Relaxed structures: Fm-3m Au(110) on R-3m KLaTe2(0001)

10 cells of Au(110) on 6 of KLaTe2(0001), with [3-32] along [1-210]; the film is strained by −1.2% and −3.2% in the plane and +3.6% along its normal. The learned potential PET-MAD placed the film on the substrate, for up to three pairs of terminations. DFT then relaxed up to 6 Å on each side of the interface, with the rest of the substrate held and the rest of the film rigid, and the same atoms of each slab alone.

The interface (Au80K18La18Te36), relaxed in r2SCAN+rVV10:
152
Lattice="-9.3835 0 0 -2.3459 -12.1895 0 0 0 50.4" pbc="T T F"
K -9.412 -8.145 6.802
K -2.374 -4.082 6.802
K -4.72 -0.019 6.802
Te -7.024 -9.475 8.689
Te -2.362 -9.494 8.726
Te -9.37 -5.412 8.689
Te -4.708 -5.43 8.726
Te -7.054 -1.367 8.726
Te -2.333 -1.349 8.689
La -9.406 -10.85 10.494
La -4.673 -10.828 10.472
La -7.019 -6.765 10.472
La -2.369 -6.787 10.494
La -9.365 -2.702 10.472
La -4.714 -2.724 10.494
Te -9.383 -8.126 12.252
Te -4.692 -8.126 12.252
Te -7.038 -4.063 12.252
Te -2.346 -4.063 12.252
Te -4.692 0 12.252
Te 0 0 12.252
K -7.038 -9.481 14.515
K -2.346 -9.481 14.515
K -9.383 -5.418 14.515
K -4.692 -5.418 14.515
K -7.038 -1.354 14.515
K -2.346 -1.354 14.515
Te -9.383 -10.835 16.779
Te -4.692 -10.835 16.779
Te -7.038 -6.772 16.779
Te -2.346 -6.772 16.779
Te -9.383 -2.709 16.779
Te -4.692 -2.709 16.779
La -9.383 -8.126 18.559
La -4.692 -8.126 18.559
La -7.038 -4.063 18.559
La -2.346 -4.063 18.559
La -4.692 0 18.559
La 0 0 18.559
Te -7.038 -9.481 20.339
Te -2.346 -9.481 20.339
Te -9.383 -5.418 20.339
Te -4.692 -5.418 20.339
Te -7.038 -1.354 20.339
Te -2.346 -1.354 20.339
K -9.383 -10.835 22.602
K -4.692 -10.835 22.602
K -7.038 -6.772 22.602
K -2.346 -6.772 22.602
K -9.383 -2.709 22.602
K -4.692 -2.709 22.602
Te -9.383 -8.126 24.866
Te -4.692 -8.126 24.866
Te -7.038 -4.063 24.866
Te -2.346 -4.063 24.866
Te -4.692 0 24.866
Te 0 0 24.866
La -4.689 -5.427 26.643
La -7.024 -9.476 26.689
La -2.37 -9.507 26.697
La -9.362 -5.409 26.666
La -7.066 -1.345 26.676
La -2.338 -1.341 26.682
Te -2.346 -6.811 28.416
Te -6.974 -6.731 28.419
Te -9.37 -2.701 28.44
Te -4.739 -2.715 28.401
Te -9.398 -10.816 28.457
Te -4.708 -10.849 28.489
K -2.435 -4.11 30.322
K -9.223 -7.96 30.479
K -4.822 -0.109 30.557
Au -5.23 -11.206 33.108
Au -7.834 -10.033 33.142
Au -3.602 -7.633 33.104
Au -6.199 -6.385 33.059
Au -8.774 -5.142 33.125
Au -4.52 -2.743 33.127
Au -7.099 -1.528 33.101
Au -0.306 -0.272 33.107
Au -10.439 -8.894 33.222
Au -1.937 -3.927 33.307
Au -4.993 -0.29 34.448
Au -9.925 -11.31 34.501
Au -3.156 -10.06 34.536
Au -5.723 -8.792 34.471
Au -8.299 -7.585 34.454
Au -1.495 -6.413 34.478
Au -4.093 -5.205 34.469
Au -6.642 -3.96 34.462
Au -9.194 -2.688 34.51
Au -2.421 -1.456 34.475
Au -5.263 -11.255 36.084
Au -7.827 -10.034 36.084
Au -10.398 -8.824 36.116
Au -3.605 -7.605 36.077
Au -6.194 -6.384 36.057
Au -8.769 -5.159 36.076
Au -1.962 -3.945 36.145
Au -4.529 -2.733 36.073
Au -7.095 -1.513 36.08
Au -0.317 -0.289 36.089
Au -5.716 -8.815 37.548
Au -8.287 -7.593 37.549
Au -6.648 -3.949 37.544
Au -5.009 -0.29 37.549
Au -9.933 -11.265 37.554
Au -3.139 -10.042 37.558
Au -1.492 -6.387 37.554
Au -4.085 -5.175 37.55
Au -9.22 -2.72 37.557
Au -2.431 -1.499 37.554
Au -5.244 -11.259 39.065
Au -7.825 -10.04 39.065
Au -10.405 -8.821 39.065
Au -3.602 -7.602 39.065
Au -6.182 -6.383 39.065
Au -8.763 -5.164 39.065
Au -1.96 -3.946 39.065
Au -4.54 -2.727 39.065
Au -7.121 -1.508 39.065
Au -0.318 -0.289 39.065
Au -9.934 -11.262 40.557
Au -3.131 -10.043 40.557
Au -5.712 -8.824 40.557
Au -8.292 -7.605 40.557
Au -1.489 -6.386 40.557
Au -4.07 -5.167 40.557
Au -6.65 -3.948 40.557
Au -9.23 -2.729 40.557
Au -2.428 -1.51 40.557
Au -5.008 -0.291 40.557
Au -5.241 -11.264 42.15
Au -7.822 -10.045 42.15
Au -10.402 -8.826 42.15
Au -3.599 -7.607 42.15
Au -6.18 -6.388 42.15
Au -8.76 -5.169 42.15
Au -1.957 -3.95 42.15
Au -4.537 -2.732 42.15
Au -7.118 -1.513 42.15
Au -0.315 -0.294 42.15
Au -9.929 -11.265 43.519
Au -3.126 -10.046 43.519
Au -5.707 -8.827 43.519
Au -8.287 -7.608 43.519
Au -1.484 -6.389 43.519
Au -4.065 -5.17 43.519
Au -6.645 -3.951 43.519
Au -9.226 -2.732 43.519
Au -2.423 -1.513 43.519
Au -5.003 -0.294 43.519

The strained slab of Fm-3m Au(110) alone (Au80), relaxed in r2SCAN+rVV10:
80
Lattice="-9.3835 0 0 -2.3459 -12.1895 0 0 0 24" pbc="T T F"
Au -5.231 -11.268 6.845
Au -7.814 -10.053 6.846
Au -10.394 -8.835 6.846
Au -3.589 -7.613 6.844
Au -6.169 -6.391 6.844
Au -8.749 -5.172 6.842
Au -1.946 -3.954 6.842
Au -4.525 -2.733 6.843
Au -7.105 -1.512 6.844
Au -0.302 -0.292 6.845
Au -9.924 -11.267 8.189
Au -3.124 -10.046 8.185
Au -5.704 -8.828 8.178
Au -8.283 -7.609 8.175
Au -1.479 -6.391 8.175
Au -4.059 -5.171 8.177
Au -6.639 -3.95 8.177
Au -9.219 -2.731 8.175
Au -2.415 -1.514 8.178
Au -4.996 -0.296 8.183
Au -5.24 -11.259 9.782
Au -7.819 -10.038 9.782
Au -10.4 -8.819 9.781
Au -3.597 -7.601 9.779
Au -6.178 -6.383 9.778
Au -8.757 -5.164 9.777
Au -1.954 -3.946 9.778
Au -4.534 -2.728 9.78
Au -7.116 -1.51 9.781
Au -0.314 -0.291 9.782
Au -9.934 -11.256 11.248
Au -3.131 -10.036 11.249
Au -5.711 -8.817 11.248
Au -8.292 -7.597 11.248
Au -1.488 -6.379 11.248
Au -4.069 -5.161 11.248
Au -6.649 -3.943 11.248
Au -9.23 -2.725 11.248
Au -2.427 -1.506 11.248
Au -5.007 -0.286 11.249
Au -5.244 -11.254 12.767
Au -7.825 -10.035 12.767
Au -10.405 -8.816 12.767
Au -3.602 -7.597 12.767
Au -6.182 -6.378 12.767
Au -8.763 -5.159 12.767
Au -1.96 -3.94 12.767
Au -4.54 -2.721 12.767
Au -7.121 -1.502 12.767
Au -0.318 -0.283 12.767
Au -9.934 -11.257 14.259
Au -3.131 -10.038 14.259
Au -5.712 -8.819 14.259
Au -8.292 -7.6 14.259
Au -1.489 -6.381 14.259
Au -4.069 -5.162 14.259
Au -6.65 -3.943 14.259
Au -9.23 -2.724 14.259
Au -2.427 -1.505 14.259
Au -5.008 -0.286 14.259
Au -5.241 -11.259 15.851
Au -7.822 -10.04 15.851
Au -10.402 -8.821 15.851
Au -3.599 -7.602 15.851
Au -6.18 -6.383 15.851
Au -8.76 -5.164 15.851
Au -1.957 -3.945 15.851
Au -4.537 -2.726 15.851
Au -7.118 -1.508 15.851
Au -0.315 -0.288 15.851
Au -9.929 -11.26 17.22
Au -3.126 -10.041 17.22
Au -5.707 -8.822 17.22
Au -8.287 -7.603 17.22
Au -1.484 -6.384 17.22
Au -4.065 -5.165 17.22
Au -6.645 -3.946 17.22
Au -9.225 -2.727 17.22
Au -2.423 -1.508 17.22
Au -5.003 -0.289 17.22
